Relaxed structures: Fm-3m SrTe(100) on Pmc21 AlGaN2(100) [wurtzite (11-20)]

5 cells of SrTe(100) on 4 of AlGaN2(100), with [031] along [001]; the film is strained by +2.9% and −3.6% in the plane and +0.4% along its normal. The learned potential PET-MAD placed the film on the substrate, for up to three pairs of terminations. DFT then relaxed up to 6 Å on each side of the interface, with the rest of the substrate held and the rest of the film rigid, and the same atoms of each slab alone.

The interface (48 Al, 48 Ga, 96 N, 30 Sr and 30 Te atoms), relaxed in r2SCAN+rVV10:
252
Lattice="10.1755 0 0 0 10.8702 0 0 0 50.4" pbc="T T F"
N 3.234 1.844 6.885
N 8.322 1.844 6.885
N 0.689 3.591 6.885
N 5.777 3.591 6.885
N 3.234 7.279 6.885
N 8.322 7.279 6.885
N 0.689 9.027 6.885
N 5.777 9.027 6.885
Al 4.994 1.993 7.097
Al 10.082 1.993 7.097
Al 2.449 3.441 7.1
Al 7.537 3.441 7.1
Al 4.994 7.428 7.097
Al 10.082 7.428 7.097
Al 2.449 8.876 7.1
Al 7.537 8.876 7.1
Ga 2.554 0.9 8.401
Ga 7.641 0.9 8.401
Ga 0.01 4.534 8.403
Ga 5.098 4.534 8.403
Ga 2.554 6.335 8.401
Ga 7.641 6.335 8.401
Ga 0.01 9.969 8.403
Ga 5.098 9.969 8.403
N 0.597 0.937 8.453
N 5.685 0.937 8.453
N 3.14 4.497 8.455
N 8.228 4.497 8.455
N 0.597 6.372 8.453
N 5.685 6.372 8.453
N 3.14 9.932 8.455
N 8.228 9.932 8.455
Al 0.003 1.819 10.044
N 3.195 1.842 10.019
Al 5.09 1.819 10.044
N 8.282 1.842 10.019
N 0.65 3.593 10.019
Al 2.546 3.615 10.044
N 5.737 3.593 10.019
Al 7.633 3.615 10.044
Al 0.003 7.254 10.044
N 3.195 7.277 10.019
Al 5.09 7.254 10.044
N 8.282 7.277 10.019
N 0.65 9.028 10.019
Al 2.546 9.05 10.044
N 5.737 9.028 10.019
Al 7.633 9.05 10.044
N 0.588 0.94 11.597
Ga 2.547 0.913 11.593
N 5.676 0.94 11.597
Ga 7.635 0.913 11.593
Ga 0.004 4.521 11.593
N 3.132 4.494 11.597
Ga 5.091 4.521 11.593
N 8.22 4.494 11.597
Ga 2.547 6.348 11.593
Ga 7.635 6.348 11.593
N 0.588 6.375 11.597
N 5.676 6.375 11.597
N 3.132 9.929 11.597
N 8.22 9.929 11.597
Ga 0.004 9.956 11.593
Ga 5.091 9.956 11.593
Al 0 1.816 13.162
Al 5.088 1.816 13.162
N 3.199 1.854 13.162
N 8.287 1.854 13.162
N 0.655 3.581 13.162
Al 2.544 3.619 13.162
N 5.743 3.581 13.162
Al 7.631 3.619 13.162
Al 0 7.251 13.162
N 3.199 7.289 13.162
Al 5.088 7.251 13.162
N 8.287 7.289 13.162
N 0.655 9.017 13.162
N 5.743 9.017 13.162
Al 2.544 9.054 13.162
Al 7.631 9.054 13.162
N 0.58 0.944 14.732
Ga 2.542 0.915 14.732
N 5.668 0.944 14.732
Ga 7.629 0.915 14.732
N 3.124 4.491 14.732
Ga 5.086 4.52 14.732
N 8.212 4.491 14.732
Ga 10.173 4.52 14.732
N 0.58 6.379 14.732
Ga 2.542 6.35 14.732
N 5.668 6.379 14.732
Ga 7.629 6.35 14.732
N 3.124 9.926 14.732
N 8.212 9.926 14.732
Ga 5.086 9.955 14.732
Ga 10.173 9.955 14.732
Al 0 1.816 16.303
Al 5.088 1.816 16.303
N 3.199 1.854 16.303
N 8.287 1.854 16.303
N 0.655 3.581 16.303
Al 2.544 3.619 16.303
N 5.743 3.581 16.303
Al 7.631 3.619 16.303
Al 0 7.251 16.303
N 3.199 7.289 16.303
Al 5.088 7.251 16.303
N 8.287 7.289 16.303
N 0.655 9.017 16.303
N 5.743 9.017 16.303
Al 2.544 9.054 16.303
Al 7.631 9.054 16.303
N 0.58 0.944 17.874
Ga 2.542 0.915 17.874
N 5.668 0.944 17.874
Ga 7.629 0.915 17.874
N 3.124 4.491 17.874
Ga 5.086 4.52 17.874
N 8.212 4.491 17.874
Ga 10.173 4.52 17.874
N 0.58 6.379 17.874
Ga 2.542 6.35 17.874
N 5.668 6.379 17.874
Ga 7.629 6.35 17.874
N 3.124 9.926 17.874
N 8.212 9.926 17.874
Ga 5.086 9.955 17.874
Ga 10.173 9.955 17.874
Al 5.083 1.813 19.443
N 5.754 3.571 19.428
Al 0.004 7.254 19.441
N 3.193 7.283 19.436
Al 5.082 7.253 19.413
N 8.293 7.304 19.42
N 5.741 9.015 19.423
Al 2.528 9.055 19.442
Al 7.634 9.072 19.442
Al 0.003 1.816 19.471
N 3.188 1.831 19.472
N 8.287 1.855 19.457
N 0.651 3.589 19.472
Al 2.541 3.599 19.457
Al 7.65 3.62 19.457
N 0.641 9.03 19.464
N 5.684 6.349 20.933
Ga 7.644 6.356 20.95
Ga 5.063 9.978 20.941
N 5.655 0.955 21.011
Ga 7.625 0.954 21.044
Ga 5.102 4.493 20.975
N 8.234 4.5 21.039
Ga 2.538 6.296 20.963
N 0.593 6.369 20.995
N 3.104 9.911 21.017
N 8.2 9.973 20.992
Ga 10.15 9.985 21.037
Ga 2.517 0.899 21.06
N 0.566 0.97 21.069
N 3.135 4.431 21.057
Ga 0.023 4.504 21.079
N 3.219 7.252 22.521
Al 5.092 7.261 22.48
N 8.342 7.392 22.487
N 5.731 8.994 22.48
Al 5.056 1.779 22.63
N 5.808 3.514 22.56
Al 0.043 7.28 22.58
Al 2.489 8.993 22.58
N 0.612 9.054 22.632
Al 7.603 9.127 22.577
Al 0.023 1.793 22.728
N 3.163 1.76 22.707
N 8.307 1.889 22.657
Al 2.564 3.531 22.686
N 0.678 3.576 22.717
Al 7.705 3.65 22.669
Ga 5.098 4.696 23.823
Ga 7.59 6.293 23.777
Ga 4.892 10.029 23.812
Ga 2.519 6.124 23.887
N 5.783 6.377 23.918
N 5.597 0.826 24.105
Ga 7.467 0.919 24.096
N 0.729 6.42 24.061
N 8.068 10.014 24.122
Ga 2.465 0.677 24.248
N 3.302 4.444 24.182
N 8.307 4.643 24.182
Ga 0.031 4.663 24.237
N 3.1 9.729 24.151
Ga 9.952 9.976 24.169
N 0.569 0.852 24.265
Sr 2.432 8.383 26.471
Te 7.229 2.341 26.678
Sr 6.484 10.024 26.709
Sr 0.138 1.294 26.797
Sr 4.035 3.778 26.782
Te 0.935 4.431 26.837
Te 9.521 8.811 26.796
Te 3.321 0.646 26.927
Sr 8.134 5.498 26.859
Te 5.197 6.933 27.027
Sr 7.254 2.451 30.124
Te 4.208 3.605 30.14
Te 2.185 7.958 30.107
Te 6.275 10.11 30.108
Sr 3.195 0.333 30.19
Te 0.132 1.39 30.177
Sr 1.143 4.686 30.153
Te 8.26 5.726 30.164
Sr 5.208 6.872 30.224
Sr 9.335 8.998 30.152
Te 3.195 0.323 33.487
Sr 0.142 1.41 33.487
Te 7.265 2.497 33.487
Sr 4.213 3.584 33.487
Te 1.16 4.671 33.487
Sr 8.283 5.758 33.487
Te 5.23 6.845 33.487
Sr 2.177 7.932 33.487
Te 9.3 9.019 33.487
Sr 6.248 10.106 33.487
Sr 3.195 0.323 36.839
Te 0.142 1.41 36.839
Sr 7.265 2.497 36.839
Te 4.213 3.584 36.839
Sr 1.16 4.671 36.839
Te 8.283 5.758 36.839
Sr 5.23 6.845 36.839
Te 2.177 7.932 36.839
Sr 9.3 9.019 36.839
Te 6.248 10.106 36.839
Te 3.199 0.321 40.147
Te 7.269 2.495 40.147
Te 1.164 4.669 40.147
Te 5.234 6.843 40.147
Te 9.304 9.017 40.147
Sr 0.148 1.413 40.192
Sr 4.219 3.587 40.192
Sr 8.289 5.761 40.192
Sr 2.184 7.935 40.192
Sr 6.254 10.109 40.192
Sr 3.201 0.321 43.406
Sr 7.271 2.495 43.406
Sr 1.165 4.669 43.406
Sr 5.236 6.843 43.406
Sr 9.306 9.017 43.406
Te 0.147 1.408 43.54
Te 4.218 3.582 43.54
Te 8.288 5.756 43.54
Te 2.182 7.93 43.54
Te 6.253 10.104 43.54

The strained slab of Fm-3m SrTe(100) alone (30 Sr and 30 Te atoms), relaxed in r2SCAN+rVV10:
60
Lattice="10.1755 0 0 0 10.8702 0 0 0 30.24" pbc="T T F"
Te 3.2 0.307 6.744
Te 7.27 2.481 6.744
Te 1.165 4.655 6.744
Te 5.235 6.829 6.744
Te 9.306 9.003 6.744
Sr 0.148 1.393 6.878
Sr 4.218 3.567 6.878
Sr 8.288 5.741 6.878
Sr 2.183 7.915 6.878
Sr 6.253 10.089 6.878
Sr 3.199 0.308 10.092
Te 0.145 1.395 10.136
Sr 7.269 2.482 10.092
Te 4.215 3.569 10.136
Sr 1.163 4.655 10.092
Te 8.285 5.743 10.136
Sr 5.234 6.83 10.092
Te 2.18 7.917 10.136
Sr 9.304 9.004 10.092
Te 6.25 10.091 10.136
Te 3.196 0.309 13.443
Sr 0.143 1.396 13.443
Te 7.266 2.483 13.443
Sr 4.213 3.57 13.443
Te 1.161 4.657 13.443
Sr 8.283 5.744 13.443
Te 5.231 6.831 13.443
Sr 2.178 7.918 13.443
Te 9.301 9.005 13.443
Sr 6.248 10.092 13.443
Sr 3.196 0.309 16.795
Te 0.143 1.396 16.795
Sr 7.266 2.483 16.795
Te 4.213 3.57 16.795
Sr 1.161 4.657 16.795
Te 8.283 5.744 16.795
Sr 5.231 6.831 16.795
Te 2.178 7.918 16.795
Sr 9.301 9.005 16.795
Te 6.248 10.092 16.795
Te 3.2 0.307 20.104
Sr 0.149 1.399 20.148
Te 7.27 2.481 20.104
Sr 4.219 3.573 20.148
Te 1.165 4.655 20.104
Sr 8.29 5.747 20.148
Te 5.235 6.829 20.104
Sr 2.184 7.921 20.148
Te 9.305 9.003 20.104
Sr 6.255 10.095 20.148
Sr 3.201 0.307 23.362
Sr 7.271 2.481 23.362
Sr 1.166 4.655 23.362
Sr 5.236 6.829 23.362
Sr 9.307 9.003 23.362
Te 0.148 1.394 23.496
Te 4.218 3.568 23.496
Te 8.288 5.742 23.496
Te 2.183 7.916 23.496
Te 6.253 10.09 23.496

The interface (48 Al, 48 Ga, 96 N, 30 Sr and 30 Te atoms), relaxed in r2SCAN+rVV10:
252
Lattice="10.1755 0 0 0 10.8702 0 0 0 50.4" pbc="T T F"
N 0.616 0.947 6.898
N 5.703 0.947 6.898
N 3.158 4.485 6.898
N 8.246 4.485 6.898
N 0.616 6.382 6.898
N 5.703 6.382 6.898
N 3.158 9.92 6.898
N 8.246 9.92 6.898
Ga 2.424 0.736 7.078
Ga 7.512 0.736 7.078
Ga 4.968 4.695 7.078
Ga 10.055 4.695 7.078
Ga 2.424 6.171 7.078
Ga 7.512 6.171 7.078
Ga 4.968 10.13 7.078
Ga 10.055 10.13 7.078
Al 0.004 1.836 8.406
N 3.204 1.845 8.431
Al 5.092 1.836 8.406
N 8.291 1.845 8.431
N 0.656 3.588 8.432
Al 2.545 3.597 8.405
N 5.744 3.588 8.432
Al 7.633 3.597 8.405
Al 0.004 7.271 8.406
N 3.204 7.28 8.431
Al 5.092 7.271 8.406
N 8.291 7.28 8.431
N 0.656 9.024 8.432
Al 2.545 9.032 8.405
N 5.744 9.024 8.432
Al 7.633 9.032 8.405
Ga 2.541 0.906 10.031
Ga 7.628 0.906 10.031
N 0.579 0.953 10.008
N 5.666 0.953 10.008
N 3.122 4.481 10.007
Ga 5.083 4.528 10.031
N 8.209 4.481 10.007
Ga 10.171 4.528 10.031
Ga 2.541 6.341 10.031
Ga 7.628 6.341 10.031
N 0.579 6.388 10.008
N 5.666 6.388 10.008
N 3.122 9.916 10.007
N 8.209 9.916 10.007
Ga 5.083 9.963 10.031
Ga 10.171 9.963 10.031
Al 5.086 1.818 11.582
Al 10.174 1.818 11.582
N 3.194 1.85 11.581
N 8.282 1.85 11.581
N 0.649 3.585 11.581
Al 2.541 3.617 11.582
N 5.737 3.585 11.581
Al 7.629 3.617 11.582
N 3.194 7.285 11.581
Al 5.086 7.253 11.582
N 8.282 7.285 11.581
Al 10.174 7.253 11.582
N 0.649 9.02 11.581
N 5.737 9.02 11.581
Al 2.541 9.052 11.582
Al 7.629 9.052 11.582
N 0.58 0.944 13.15
Ga 2.542 0.915 13.15
N 5.668 0.944 13.15
Ga 7.629 0.915 13.15
N 3.124 4.491 13.15
Ga 5.086 4.52 13.15
N 8.212 4.491 13.15
Ga 10.173 4.52 13.15
N 0.58 6.379 13.15
Ga 2.542 6.35 13.15
N 5.668 6.379 13.15
Ga 7.629 6.35 13.15
N 3.124 9.926 13.15
N 8.212 9.926 13.15
Ga 5.086 9.955 13.15
Ga 10.173 9.955 13.15
Al 0 1.816 14.721
Al 5.088 1.816 14.721
N 3.199 1.854 14.721
N 8.287 1.854 14.721
N 0.655 3.581 14.721
Al 2.544 3.619 14.721
N 5.743 3.581 14.721
Al 7.631 3.619 14.721
Al 0 7.251 14.721
N 3.199 7.289 14.721
Al 5.088 7.251 14.721
N 8.287 7.289 14.721
N 0.655 9.017 14.721
N 5.743 9.017 14.721
Al 2.544 9.054 14.721
Al 7.631 9.054 14.721
N 0.58 0.944 16.292
Ga 2.542 0.915 16.292
N 5.668 0.944 16.292
Ga 7.629 0.915 16.292
N 3.124 4.491 16.292
Ga 5.086 4.52 16.292
N 8.212 4.491 16.292
Ga 10.173 4.52 16.292
N 0.58 6.379 16.292
Ga 2.542 6.35 16.292
N 5.668 6.379 16.292
Ga 7.629 6.35 16.292
N 3.124 9.926 16.292
N 8.212 9.926 16.292
Ga 5.086 9.955 16.292
Ga 10.173 9.955 16.292
Al 0 1.816 17.862
Al 5.088 1.816 17.862
N 3.199 1.854 17.862
N 8.287 1.854 17.862
N 0.655 3.581 17.862
Al 2.544 3.619 17.862
N 5.743 3.581 17.862
Al 7.631 3.619 17.862
Al 0 7.251 17.862
N 3.199 7.289 17.862
Al 5.088 7.251 17.862
N 8.287 7.289 17.862
N 0.655 9.017 17.862
N 5.743 9.017 17.862
Al 2.544 9.054 17.862
Al 7.631 9.054 17.862
N 0.598 0.923 19.406
Ga 2.563 0.92 19.447
Ga 7.629 0.899 19.444
N 3.143 4.516 19.396
Ga 5.096 4.522 19.432
N 8.218 4.492 19.419
Ga 10.172 4.522 19.402
N 0.587 6.37 19.406
Ga 2.549 6.369 19.432
Ga 7.618 6.353 19.431
N 3.131 9.939 19.44
Ga 10.17 9.95 19.431
N 5.673 0.943 19.457
N 5.664 6.388 19.453
N 8.206 9.912 19.462
Ga 5.092 9.952 19.46
N 0.673 3.558 20.927
Al 2.567 3.633 20.928
Al 10.159 7.265 20.928
Al 0.025 1.787 20.951
N 8.298 1.793 21.05
N 3.221 1.863 21.032
N 5.757 3.581 20.995
Al 7.64 3.574 20.951
N 3.181 7.329 20.989
Al 5.065 7.278 21.023
N 8.263 7.27 21.016
N 0.637 9.03 21.004
Al 7.609 9.04 21.048
Al 2.539 9.094 21.019
Al 5.117 1.807 21.055
N 5.721 9.048 21.07
N 0.652 0.881 22.522
Ga 0.011 4.532 22.482
N 8.252 4.461 22.498
N 3.185 4.598 22.451
N 0.57 6.349 22.465
Ga 5.135 4.546 22.593
Ga 7.565 6.287 22.58
Ga 2.517 6.424 22.584
N 5.622 6.411 22.622
Ga 10.144 9.931 22.629
N 3.134 9.978 22.631
Ga 7.653 0.828 22.689
N 5.699 0.944 22.698
Ga 2.626 0.956 22.676
N 8.181 9.839 22.698
Ga 5.105 9.938 22.737
Al 2.504 3.548 23.745
Al 0.016 2.006 23.795
Al 9.964 7.332 23.785
Al 7.634 3.394 23.861
N 0.759 3.599 23.945
Al 2.365 9.03 24.049
N 5.896 3.672 24.103
Al 4.877 7.31 24.134
N 3.059 7.361 24.141
N 0.565 8.899 24.111
N 8.457 1.805 24.202
N 3.308 2.02 24.2
Al 5.136 2.008 24.191
N 8.229 7.068 24.182
Al 7.553 8.807 24.22
N 5.716 8.954 24.301
Sr 7.514 5.737 26.516
Te 2.129 10.566 26.621
Sr 9.111 1.14 26.813
Te 6.016 1.745 26.844
Te 4.424 6.138 26.798
Sr 1.383 7.391 26.768
Sr 5.218 9.492 26.812
Sr 3.059 2.844 26.881
Te 8.404 8.87 26.919
Te 0.115 4.307 27.009
Sr 6.237 2.027 30.145
Te 7.284 5.307 30.111
Sr 4.256 6.337 30.149
Te 1.198 7.464 30.125
Sr 2.175 10.675 30.115
Te 9.307 0.96 30.15
Te 3.177 3.071 30.172
Sr 0.129 4.225 30.221
Sr 8.29 8.557 30.184
Te 5.222 9.599 30.181
Sr 9.308 0.932 33.489
Te 6.255 2.019 33.489
Sr 3.203 3.106 33.489
Te 0.15 4.193 33.489
Sr 7.273 5.28 33.489
Te 4.22 6.367 33.489
Sr 1.168 7.454 33.489
Te 8.29 8.541 33.489
Sr 5.238 9.628 33.489
Te 2.185 10.715 33.489
Te 9.308 0.932 36.841
Sr 6.255 2.019 36.841
Te 3.203 3.106 36.841
Sr 0.15 4.193 36.841
Te 7.273 5.28 36.841
Sr 4.22 6.367 36.841
Te 1.168 7.454 36.841
Sr 8.29 8.541 36.841
Te 5.238 9.628 36.841
Sr 2.185 10.715 36.841
Te 6.26 2.018 40.149
Te 0.154 4.192 40.149
Te 4.224 6.366 40.149
Te 8.295 8.54 40.149
Te 2.189 10.714 40.149
Sr 9.314 0.935 40.194
Sr 3.209 3.109 40.194
Sr 7.279 5.284 40.194
Sr 1.174 7.458 40.194
Sr 5.244 9.632 40.194
Sr 6.261 2.018 43.408
Sr 0.156 4.192 43.408
Sr 4.226 6.366 43.408
Sr 8.296 8.54 43.408
Sr 2.191 10.714 43.408
Te 9.313 0.93 43.541
Te 3.208 3.104 43.541
Te 7.278 5.278 43.541
Te 1.173 7.452 43.541
Te 5.243 9.626 43.541
